Relaxed structures from a DFT study of these cases:
- an In vacancy with added H near the interface of amorphous Al2O3 on amorphous In3GaZn2O8
- an In vacancy near the interface of amorphous Al2O3 on amorphous In3GaZn2O8

They can include metastable forms and reference structures, such as a clean host or a free molecule. Learned potentials proposed many of the starting structures, and made any amorphous part.

A periodic cell (Al52Ga10In29O158Zn20, charge -3), relaxed in r2SCAN:
269
Lattice="11 0 0 0 11 0 0 0 26.1985" pbc="T T T"
O 7.545 9.444 0.223
O 0.385 10.123 0.176
In 8.304 3.494 0.307
In 2.548 3.773 0.589
O 5.592 7.114 0.596
Zn 3.566 0.394 0.764
Zn 6.945 0.199 0.87
O 9.259 5.184 0.976
O 5.949 3.154 1.131
Ga 5.747 5.22 1.052
In 3.512 7.467 1.086
O 1.357 7.764 1.149
In 9.399 9.141 1.124
O 3.862 5.228 1.385
In 0.117 6.056 1.429
Zn 0.035 2.503 1.57
O 9.169 2.283 1.725
O 3.276 9.719 1.714
O 3.267 2.092 1.865
Zn 1.339 9.756 1.951
O 1.029 4.045 2.25
O 5.842 0.133 2.443
O 9.424 7.501 2.414
O 0.839 0.872 2.549
O 8.818 10.576 2.557
O 6.538 5.635 2.747
Zn 8.464 5.718 2.688
In 5.307 2.139 2.822
O 3.962 7.299 3.138
Ga 2.325 1.633 3.446
Zn 4.132 5.232 3.403
Ga 10.309 0.168 3.488
Zn 8.854 2.755 3.566
O 0.568 6.568 3.598
O 0.202 9.499 3.578
In 4.297 9.541 3.555
O 7.131 2.024 3.953
O 9.436 4.538 4.021
Ga 10.147 7.75 4.14
O 3.617 0.518 4.21
O 4.729 3.591 4.166
O 6.162 8.983 4.193
In 7.258 10.775 4.229
In 0.647 4.499 4.322
Zn 2.324 7.195 4.276
In 6.417 6.934 4.59
O 9.935 1.482 4.659
O 1.742 2.66 4.842
O 2.657 5.362 4.791
O 8.512 7.164 5.02
O 2.953 8.817 5.141
Zn 1.152 9.514 5.339
In 6.303 2.955 5.677
O 6.814 5.063 5.746
O 8.768 10.182 5.672
O 10.817 8.156 5.858
O 6.356 0.632 6.03
Zn 4.266 0.663 6.048
In 8.942 5.045 6.079
In 3.131 4.1 6.287
O 0.113 4.942 6.305
O 5.165 7.055 6.275
Zn 1.222 1.646 6.466
In 9.076 1.035 6.621
O 4.465 2.529 6.607
O 8.144 3.03 6.801
O 1.233 10.724 6.777
In 8.841 8.487 6.985
Zn 0.368 6.679 7.094
In 3.921 8.426 7.128
Zn 5.835 5.621 7.407
O 10.645 1.955 7.459
O 4.25 10.466 7.545
O 9.328 6.48 7.623
O 2.079 2.953 7.692
O 1.823 7.869 7.776
O 4.137 4.893 8.104
In 6.35 10.936 8.083
O 7.159 8.914 8.187
Ga 0.966 9.56 8.162
O 8.317 0.666 8.609
O 10.243 9.099 8.638
In 3.95 2.784 8.758
O 5.907 1.977 8.875
In 7.784 2.9 8.939
In 0.301 3.036 9.014
O 6.816 5.01 9.023
O 4.261 8.226 9.22
Zn 8.631 5.787 9.29
O 9.498 4.027 9.678
Zn 2.474 7.481 9.717
O 1.707 9.875 9.818
O 3.157 1.293 10.043
In 3.792 10.23 10.014
O 5.808 10.581 10.123
O 1.736 3.65 10.332
In 4.993 5.51 10.297
Ga 10.328 8.2 10.296
In 6.714 8.589 10.261
O 0.645 6.948 10.39
O 8.697 7.34 10.443
O 10.562 1.505 10.487
In 8.87 0.16 10.717
Zn 1.245 0.583 10.651
O 4.596 3.476 10.758
Zn 5.871 1.88 10.929
O 7.841 2.035 10.989
O 3.223 6.292 11.02
O 6.173 6.893 11.339
In 1.467 5.325 11.528
Ga 2.978 2.744 11.55
O 10.298 9.599 11.559
In 9.46 3.11 11.785
O 7.557 9.889 11.835
Zn 7.94 6.403 12.049
O 3.987 9.771 12.12
O 1.968 1.345 12.284
O 10.916 4.387 12.578
O 8.082 4.578 12.568
Zn 5.779 10.56 12.579
O 5.281 1.487 12.738
O 2.753 4.091 12.83
O 9.977 1.429 13.275
Ga 9.999 8.931 13.267
O 8.642 7.623 13.438
In 2.631 9.232 13.519
Ga 0.808 1.275 13.64
O 0.639 8.157 13.725
Zn 3.487 5.409 13.878
Ga 5.795 2.401 14.203
O 3.05 7.29 14.198
Al 0.17 4.179 14.291
O 5.755 4.281 14.345
Al 7.774 4.286 14.261
O 1.344 10.725 14.448
O 7.644 2.514 14.514
O 6.243 10.242 14.534
In 7.211 8.447 14.619
O 0.869 2.67 14.819
O 9.444 9.886 14.814
O 1.295 5.359 14.892
O 9.57 4.458 15.032
Al 1.033 7.092 15.106
In 9.08 1.092 15.171
O 7.481 5.701 15.386
O 3.156 9.325 15.697
O 5.187 1.57 15.816
Al 5.704 5.453 15.83
O 5.644 7.467 15.792
O 3.933 5.666 15.858
O 10.318 7.201 15.878
Al 9.133 5.893 16.04
Al 3.682 7.562 15.951
Al 6.049 -0.001 16.112
Al 1.822 10.393 16.141
Al 9.793 8.884 16.277
O 2.869 3.379 16.43
Al 1.197 2.514 16.6
Al 2.267 5.09 16.554
O 1.978 7.009 16.631
O 8.092 8.403 16.623
O 7.706 0.395 16.675
O 10.297 1.924 16.768
O 1.995 0.962 16.869
Al 4.452 2.813 16.926
O 0.323 9.623 16.91
O 5.705 4.108 17.121
O 0.504 4.161 17.165
O 5.522 9.763 17.276
Al 6.492 8.062 17.434
Al 9.736 3.469 17.479
O 8.932 5.088 17.601
O 7.966 2.858 17.856
O 4.046 7.699 17.875
O 6.697 6.327 18.026
Al 7.202 4.506 18.067
Al 7.859 1.166 18.268
Al 4.161 9.368 18.318
O 2.627 10.148 18.28
O 4.195 1.896 18.407
O 2.509 5.191 18.373
Al 0.852 9.53 18.645
Al 2.525 1.007 18.68
Al 2.669 6.897 18.703
O 1.389 2.442 18.775
Al 1.089 4.291 19.026
O 6.453 0.527 19.171
O 1.323 7.927 19.19
O 6.8 8.517 19.206
O 9.277 0.784 19.312
O 10.134 3.385 19.283
O 10.145 9.013 19.251
Al 10.846 1.754 19.518
O 0.021 5.66 19.517
O 0.753 0.11 19.556
Al 7.216 6.804 19.685
Al 5.046 1.48 19.924
O 7.474 4.668 19.886
Al 10.664 7.369 19.911
Al 9.39 4.973 19.98
O 8.914 6.763 20.076
O 4.543 9.353 20.132
Al 9.466 10.275 20.235
Al 6.383 9.948 20.268
O 3.33 0.837 20.406
O 3.428 6.744 20.393
O 1.858 4.209 20.823
O 5.858 2.801 20.913
O 5.932 6.376 20.868
O 7.967 10.143 21.077
Al 4.786 7.728 21.201
O 0.422 1.838 21.265
Al 6.113 4.621 21.252
Al 0.938 0.13 21.434
O 5.552 0.331 21.405
Al 2.939 5.457 21.479
Al 3.781 10.437 21.479
O 0.111 7.408 21.638
O 2.069 9.781 21.559
O 9.739 4.641 21.72
O 10.395 10.352 21.728
Al 1.379 3.043 22.043
O 6.142 8.73 21.952
O 4.344 4.551 22.136
Al 6.407 1.687 22.234
Al 1.691 8.097 22.356
Al 0.129 5.723 22.514
O 3.622 8.201 22.538
Al 7.548 9.456 22.641
O 8.104 2.111 22.681
O 1.919 6.253 22.683
O 7.133 4.742 22.799
Al 8.693 3.843 22.889
O 2.774 2.361 22.954
O 0.679 4.019 23.275
O 3.946 10.848 23.313
O 0.987 0.375 23.44
Al 10.466 9.951 23.427
Al 4.118 3.398 23.471
O 8.99 8.832 23.467
O 7.022 10.933 23.632
O 5.559 2.352 23.659
Al 2.626 0.839 23.865
O 0.751 8.755 23.856
O 10.16 5.943 23.98
O 5.001 6.35 24.086
Al 8.325 1.168 24.22
Al 6.555 5.684 24.212
Al 4.129 7.816 24.17
Al 5.368 10.708 24.37
O 9.787 0.256 24.55
O 9.267 3.507 24.539
Al 9.308 7.353 24.467
O 7.583 7.038 24.803
O 5.371 9.002 24.793
Al 10.97 4.081 24.875
Al 0.477 0.692 25.337
O 3.996 3.391 25.252
O 2.818 8.02 25.322
O 2.306 0.755 25.551
O 7.435 1.724 25.645
Al 5.653 2.557 25.586
O 6.587 4.545 25.562
Al 1.019 8.43 25.631
O 5.151 0.722 25.808
O 0.326 2.434 25.791
Al 6.563 8.144 25.798
O 1.043 5.021 25.946
O 10.24 7.849 25.866

A periodic cell (Al52Ga10In29O158Zn20, charge -2, net moment 1 μB), relaxed in r2SCAN:
269
Lattice="11 0 0 0 11 0 0 0 26.1985" pbc="T T T"
O 7.532 9.436 0.232
O 0.372 10.12 0.178
In 8.312 3.478 0.301
In 2.543 3.769 0.588
O 5.592 7.102 0.602
Zn 3.551 0.397 0.757
Zn 6.898 0.184 0.853
Ga 5.744 5.209 1.049
O 9.255 5.175 0.972
O 5.943 3.148 1.143
In 3.511 7.46 1.077
In 9.39 9.143 1.123
O 1.355 7.761 1.153
O 3.859 5.219 1.394
In 0.11 6.056 1.414
Zn 0.037 2.502 1.562
O 9.171 2.275 1.733
O 3.271 9.721 1.708
O 3.271 2.087 1.879
Zn 1.334 9.753 1.94
O 1.028 4.042 2.251
O 9.409 7.499 2.416
O 5.834 0.129 2.459
O 0.84 0.871 2.555
O 8.819 10.567 2.578
Zn 8.461 5.706 2.675
In 5.303 2.141 2.833
O 6.532 5.621 2.754
O 3.97 7.304 3.13
Zn 4.134 5.229 3.4
Ga 10.312 0.173 3.49
Ga 2.327 1.619 3.451
In 4.31 9.545 3.532
Zn 8.858 2.75 3.567
O 0.56 6.565 3.594
O 0.2 9.496 3.574
O 7.132 2.015 3.962
O 9.435 4.536 4.018
Ga 10.147 7.755 4.13
O 3.612 0.504 4.233
O 4.713 3.586 4.206
Zn 2.317 7.192 4.235
O 6.162 8.984 4.208
In 7.268 10.766 4.228
In 0.648 4.498 4.315
In 6.425 6.933 4.566
O 9.95 1.487 4.672
O 1.761 2.661 4.848
O 2.657 5.369 4.792
O 8.516 7.17 5.032
O 2.95 8.803 5.13
Zn 1.154 9.522 5.315
In 6.326 2.933 5.685
O 6.829 5.045 5.728
O 8.781 10.184 5.68
O 10.828 8.159 5.855
Zn 4.283 0.622 6.063
O 6.365 0.61 6.051
In 8.946 5.046 6.069
In 3.177 4.046 6.22
O 0.106 4.918 6.304
O 5.192 7.057 6.27
Zn 1.232 1.655 6.468
In 9.1 1.029 6.63
O 4.499 2.489 6.634
O 8.168 3.017 6.81
O 1.291 10.723 6.757
In 8.847 8.476 6.967
Zn 0.359 6.666 7.06
In 3.903 8.411 7.065
Zn 5.867 5.612 7.37
O 10.683 1.878 7.522
O 9.347 6.481 7.622
O 4.263 10.42 7.575
O 2.101 2.978 7.684
O 1.791 7.872 7.79
O 4.178 4.891 8.093
Ga 0.953 9.603 8.149
In 6.377 10.912 8.098
O 7.182 8.88 8.19
O 8.33 0.662 8.627
O 10.247 9.12 8.648
In 3.976 2.788 8.747
O 5.918 1.948 8.946
In 7.807 2.887 8.938
In 0.331 3.066 9.007
O 6.858 5.001 8.992
O 4.147 8.139 9.191
Zn 8.66 5.788 9.286
Zn 2.422 7.453 9.639
O 9.524 4.035 9.678
O 1.704 9.897 9.809
O 3.153 1.327 10.044
In 3.78 10.248 10.001
O 5.798 10.444 10.09
In 5.036 5.539 10.197
O 1.729 3.729 10.345
Ga 10.361 8.248 10.308
In 6.849 8.593 10.286
O 0.697 6.988 10.403
O 10.589 1.534 10.508
O 8.765 7.329 10.468
In 8.915 0.204 10.745
Zn 1.274 0.614 10.673
O 4.596 3.54 10.744
O 3.224 6.327 10.927
Zn 5.906 2.026 10.986
O 7.865 2.072 10.998
O 6.204 6.891 11.282
Ga 2.974 2.807 11.526
In 1.459 5.376 11.591
O 10.339 9.602 11.603
In 9.485 3.139 11.788
O 7.584 9.953 11.829
Zn 7.954 6.41 12.069
O 3.96 9.837 12.096
O 1.963 1.445 12.293
O 10.921 4.418 12.605
O 8.072 4.585 12.568
Zn 5.759 10.59 12.561
O 5.281 1.531 12.735
O 2.836 4.231 12.78
O 9.964 1.447 13.277
Ga 10.04 8.929 13.311
O 8.64 7.651 13.44
In 2.676 9.177 13.523
Ga 0.8 1.279 13.645
Zn 3.792 5.425 13.848
O 0.673 8.093 13.771
O 3.402 7.306 14.078
Ga 5.767 2.434 14.221
Al 0.157 4.194 14.323
O 5.686 4.33 14.346
Al 7.77 4.308 14.264
O 1.326 10.701 14.4
O 7.611 2.55 14.53
O 6.229 10.258 14.513
In 7.21 8.469 14.64
O 0.874 2.684 14.813
O 9.442 9.884 14.833
O 1.276 5.388 14.895
O 9.551 4.48 15.03
In 9.052 1.106 15.167
Al 0.877 7.068 15.205
O 7.462 5.701 15.395
O 3.143 9.326 15.663
O 5.16 1.575 15.806
O 5.665 7.487 15.822
Al 5.717 5.498 15.935
O 3.949 5.684 15.905
O 10.235 7.212 15.95
Al 3.703 7.573 15.903
Al 6.023 0.004 16.101
Al 9.091 5.871 16.082
Al 1.803 10.391 16.106
Al 9.747 8.922 16.336
O 2.858 3.389 16.424
Al 2.293 5.113 16.52
Al 1.189 2.518 16.604
O 1.987 7.051 16.564
O 7.682 0.398 16.662
O 10.28 1.918 16.747
O 8.054 8.453 16.653
O 1.984 0.957 16.842
Al 4.431 2.806 16.931
O 0.316 9.623 16.9
O 5.7 4.08 17.136
O 0.471 4.154 17.159
O 5.498 9.78 17.275
Al 6.461 8.077 17.449
Al 9.722 3.443 17.498
O 8.905 5.058 17.624
O 7.955 2.83 17.872
O 4.04 7.706 17.871
O 6.668 6.304 18.002
Al 7.186 4.463 18.095
Al 7.842 1.14 18.273
O 2.482 5.213 18.342
Al 4.148 9.373 18.324
O 2.615 10.146 18.268
O 4.179 1.882 18.404
Al 0.853 9.524 18.635
Al 2.509 0.995 18.672
Al 2.687 6.901 18.723
O 1.373 2.436 18.752
Al 1.081 4.292 19.009
O 6.438 0.51 19.176
O 1.316 7.915 19.17
O 6.771 8.497 19.212
O 10.136 9.005 19.227
O 9.271 0.764 19.302
O 10.119 3.369 19.294
O 0.75 0.102 19.549
Al 10.838 1.743 19.522
O 0.007 5.649 19.513
Al 7.197 6.781 19.676
Al 5.03 1.468 19.926
O 7.457 4.662 19.895
Al 10.654 7.36 19.899
Al 9.379 4.966 19.981
O 8.899 6.756 20.053
O 4.528 9.347 20.137
Al 9.458 10.257 20.23
Al 6.369 9.934 20.279
O 3.315 0.828 20.404
O 3.425 6.732 20.397
O 1.861 4.199 20.805
O 5.841 2.794 20.911
O 5.919 6.365 20.868
O 7.96 10.125 21.074
Al 4.78 7.722 21.207
O 0.421 1.828 21.26
Al 6.093 4.612 21.264
Al 0.932 0.12 21.43
O 5.539 0.323 21.41
Al 2.929 5.447 21.482
Al 3.769 10.43 21.482
O 0.099 7.403 21.627
O 2.06 9.769 21.557
O 9.721 4.644 21.722
O 10.389 10.339 21.72
Al 1.377 3.037 22.032
O 6.132 8.723 21.955
O 4.333 4.545 22.145
Al 6.393 1.683 22.234
Al 1.679 8.089 22.355
Al 0.117 5.719 22.508
O 3.612 8.19 22.539
Al 7.542 9.444 22.643
O 8.091 2.101 22.68
O 1.906 6.247 22.677
O 7.12 4.731 22.803
Al 8.679 3.832 22.886
O 2.765 2.354 22.954
O 0.672 4.015 23.262
O 3.932 10.838 23.317
O 0.976 0.364 23.439
Al 10.459 9.945 23.423
Al 4.107 3.389 23.477
O 8.985 8.822 23.469
O 7.014 10.919 23.635
O 5.548 2.342 23.662
Al 2.613 0.833 23.864
O 0.74 8.745 23.856
O 10.169 5.938 23.988
O 4.996 6.343 24.098
Al 8.31 1.154 24.217
Al 6.549 5.673 24.217
Al 4.121 7.808 24.17
Al 5.357 10.698 24.368
O 9.776 0.248 24.547
O 9.26 3.509 24.534
Al 9.306 7.344 24.471
O 7.581 7.025 24.807
O 5.362 8.993 24.798
Al 10.963 4.09 24.862
Al 0.461 0.691 25.332
O 3.99 3.383 25.259
O 2.81 8.012 25.322
O 2.291 0.758 25.551
O 7.428 1.718 25.645
Al 5.652 2.556 25.588
O 6.58 4.528 25.566
Al 1.012 8.424 25.63
O 5.147 0.713 25.813
O 0.312 2.434 25.787
Al 6.558 8.133 25.797
O 1.042 5.016 25.944
O 10.235 7.838 25.876

A periodic cell (Al52Ga10In29O158Zn20, charge +2, net moment 1 μB), relaxed in HSE06:
269
Lattice="11 0 0 0 11 0 0 0 26.1985" pbc="T T T"
O 7.531 9.498 0.241
O 0.315 10.076 0.207
In 8.237 3.562 0.392
O 5.511 7.185 0.587
In 2.565 3.771 0.668
Zn 6.958 0.27 0.821
Zn 3.597 0.369 0.779
O 9.225 5.204 1.029
Ga 5.719 5.309 1.055
In 3.454 7.489 1.113
O 1.309 7.736 1.148
In 9.383 9.129 1.052
O 5.977 3.236 1.155
O 3.848 5.243 1.433
In 0.089 6.035 1.405
Zn 0.045 2.437 1.627
O 9.171 2.291 1.705
O 3.257 9.702 1.754
O 3.286 2.064 1.936
Zn 1.319 9.739 1.955
O 1.031 3.998 2.286
O 5.858 0.197 2.426
O 9.452 7.527 2.37
O 8.833 10.557 2.528
O 0.851 0.808 2.579
Zn 8.45 5.779 2.719
In 5.334 2.183 2.797
O 6.511 5.691 2.761
O 3.9 7.29 3.173
Zn 4.059 5.199 3.431
Ga 10.287 0.111 3.493
Ga 2.325 1.554 3.486
Zn 8.847 2.758 3.521
O 0.553 6.521 3.609
O 0.216 9.465 3.627
In 4.214 9.471 3.598
O 7.137 2.028 3.985
O 9.412 4.531 4.032
Ga 10.196 7.761 4.065
In 7.219 10.743 4.107
O 4.696 3.554 4.229
O 6.103 8.981 4.181
O 3.534 0.39 4.3
In 0.617 4.461 4.327
Zn 2.294 7.123 4.315
In 6.353 6.944 4.534
O 10.046 1.537 4.591
O 1.745 2.592 4.902
O 2.613 5.282 4.855
O 8.494 7.147 4.928
O 2.853 8.761 5.226
Zn 1.096 9.535 5.401
O 8.848 10.21 5.457
In 6.291 2.958 5.648
O 6.808 5.071 5.783
O 10.779 8.113 5.878
Zn 4.349 0.52 6.048
O 6.382 0.514 6.015
In 8.924 5.044 6.04
O 5.004 7.008 6.143
In 3.126 3.857 6.186
O 0.06 4.885 6.321
In 9.111 1.06 6.392
Zn 1.089 1.625 6.526
O 4.53 2.382 6.639
In 8.808 8.429 6.677
O 8.087 2.99 6.775
O 1.07 10.696 6.899
Zn 0.32 6.616 7.076
In 3.8 8.324 7.099
Zn 5.726 5.665 7.299
O 10.499 2.06 7.531
O 9.27 6.481 7.633
O 4.29 10.329 7.648
O 2.124 2.798 7.751
O 7.134 8.785 7.771
O 1.707 7.821 7.898
O 4.172 4.691 8.047
In 6.421 10.768 8.008
O 8.409 0.463 8.348
Ga 0.915 9.523 8.27
In 4.057 2.575 8.704
In 8.034 2.526 8.818
O 10.182 9.244 8.916
O 6.061 1.787 8.963
In 0.394 3.073 9.049
O 6.484 5.881 9.126
Zn 8.545 5.662 9.22
O 4.319 7.964 9.168
In 6.498 7.989 9.571
O 9.341 3.924 9.678
Zn 2.195 7.553 9.856
O 1.869 9.72 9.869
In 4.012 10.057 9.931
In 4.561 5.418 10.041
In 9.37 0.021 10.14
O 3.405 1.115 10.072
O 6.114 9.996 10.132
O 10.877 1.397 10.343
O 1.81 3.715 10.39
Ga 10.112 8.08 10.391
O 8.447 7.251 10.453
Zn 1.567 0.549 10.605
O 4.651 3.407 10.685
O 0.435 6.906 10.66
O 8.056 1.629 10.882
Zn 6.024 1.85 10.948
O 3.061 6.348 11.034
Ga 3.044 2.771 11.532
O 9.912 9.561 11.577
O 5.949 6.611 11.668
In 1.435 5.306 11.811
In 9.307 2.928 11.86
O 3.799 9.698 12.11
Zn 8.078 6.36 12.152
O 2.123 1.314 12.327
O 10.855 4.055 12.464
O 8.015 4.535 12.59
O 5.434 1.378 12.715
O 5.112 6.794 12.716
O 2.884 4.053 12.85
Zn 5.255 10.509 12.989
O 10.062 1.424 13.328
Ga 9.918 9.075 13.341
O 8.548 7.788 13.404
O 5.339 7.867 13.38
In 2.344 9.597 13.459
Ga 0.882 1.505 13.622
O 0.639 8.398 13.727
O 0.975 5.714 14.061
Ga 5.957 2.206 14.23
Al 0.017 4.27 14.187
O 5.758 4.029 14.304
Al 7.625 4.292 14.292
Zn 3.882 4.509 14.311
O 7.762 2.491 14.504
O 6.268 10.277 14.623
O 1.34 10.979 14.576
In 7.131 8.394 14.733
O 0.944 2.908 14.786
O 9.436 9.974 14.881
O 9.466 4.573 15
Al 0.735 7.135 14.981
In 9.189 1.134 15.232
O 7.336 5.834 15.341
O 3.054 9.221 15.461
O 4.055 5.871 15.8
O 10.178 7.3 15.838
O 5.262 1.567 15.869
Al 9.011 5.972 16.013
Al 3.664 7.661 16.145
O 5.607 7.696 16.069
Al 6.131 0.036 16.239
O 1.946 6.928 16.216
Al 1.893 10.484 16.234
O 3.05 3.574 16.281
Al 5.79 5.85 16.377
Al 9.775 9.006 16.359
Al 1.252 2.65 16.556
O 7.794 0.425 16.734
O 10.402 2.075 16.723
Al 2.342 5.2 16.684
O 8.085 8.514 16.683
O 2.111 1.131 16.829
Al 4.557 2.869 16.939
O 0.346 9.695 16.907
O 0.65 4.356 17.009
O 5.754 4.197 17.186
Al 9.777 3.57 17.447
O 5.483 9.857 17.391
O 8.895 5.146 17.547
Al 6.555 8.281 17.57
O 8.04 2.886 17.859
O 6.635 6.403 17.983
O 3.844 7.79 17.956
Al 7.26 4.463 18.145
O 2.631 10.222 18.093
Al 7.905 1.214 18.331
O 4.241 2.034 18.428
O 2.545 5.343 18.434
Al 4.133 9.449 18.447
Al 2.564 1.136 18.677
O 1.444 2.6 18.709
Al 0.851 9.633 18.654
Al 2.692 6.969 19.033
Al 1.113 4.398 19.102
O 6.479 0.597 19.174
O 10.232 3.51 19.203
O 1.331 8.031 19.183
O 10.154 9.121 19.233
O 9.352 0.871 19.313
O 6.8 8.552 19.296
O 0.039 5.786 19.438
O 0.857 0.234 19.495
Al 10.909 1.849 19.496
Al 7.205 6.806 19.735
O 7.504 4.779 19.885
Al 10.658 7.47 19.919
Al 5.092 1.564 19.967
Al 9.437 5.072 19.975
O 8.924 6.842 20.03
O 4.528 9.387 20.189
O 3.376 0.874 20.343
Al 9.462 10.362 20.254
Al 6.372 10.015 20.354
O 3.43 6.795 20.601
O 1.835 4.331 20.893
O 5.919 6.411 20.902
O 5.905 2.868 20.966
O 7.973 10.246 21.089
O 0.47 1.92 21.219
O 5.562 0.408 21.397
Al 6.106 4.658 21.365
Al 4.827 7.777 21.38
Al 0.959 0.213 21.452
O 2.076 9.856 21.531
Al 3.788 10.518 21.506
O 9.834 4.666 21.64
O 0.143 7.461 21.625
Al 2.923 5.511 21.686
O 10.421 10.422 21.702
O 6.166 8.833 21.983
Al 1.345 3.12 22.089
O 4.338 4.583 22.232
Al 6.498 1.72 22.323
Al 1.684 8.189 22.405
Al 0.087 5.792 22.542
O 3.594 8.326 22.604
O 8.153 2.334 22.702
Al 7.545 9.623 22.689
O 7.163 4.883 22.846
O 1.858 6.329 22.819
O 2.732 2.43 23.004
Al 8.807 4.145 22.996
O 0.615 4.068 23.334
O 3.961 10.957 23.297
O 0.99 0.444 23.404
Al 10.442 10.039 23.416
Al 4.111 3.404 23.534
O 8.97 8.938 23.47
O 7.004 0.124 23.573
O 5.559 2.406 23.697
O 9.768 5.917 23.755
Al 2.615 0.876 23.882
O 0.727 8.842 23.858
O 4.99 6.503 24.004
Al 6.515 5.802 24.24
Al 4.106 7.947 24.234
Al 8.533 1.553 24.272
Al 9.208 7.412 24.415
Al 5.388 10.847 24.36
O 9.815 0.355 24.552
O 9.33 3.387 24.61
O 7.513 7.158 24.839
O 5.342 9.141 24.823
Al 0.066 3.837 24.973
O 3.976 3.403 25.311
Al 0.501 0.609 25.372
O 2.778 8.058 25.358
O 2.315 0.605 25.551
Al 5.66 2.608 25.606
O 6.551 4.655 25.585
Al 0.981 8.424 25.625
O 7.438 1.827 25.654
O 5.163 0.796 25.841
O 10.232 7.789 25.785
Al 6.501 8.245 25.825
O 0.435 2.325 25.865
O 1 4.939 25.979
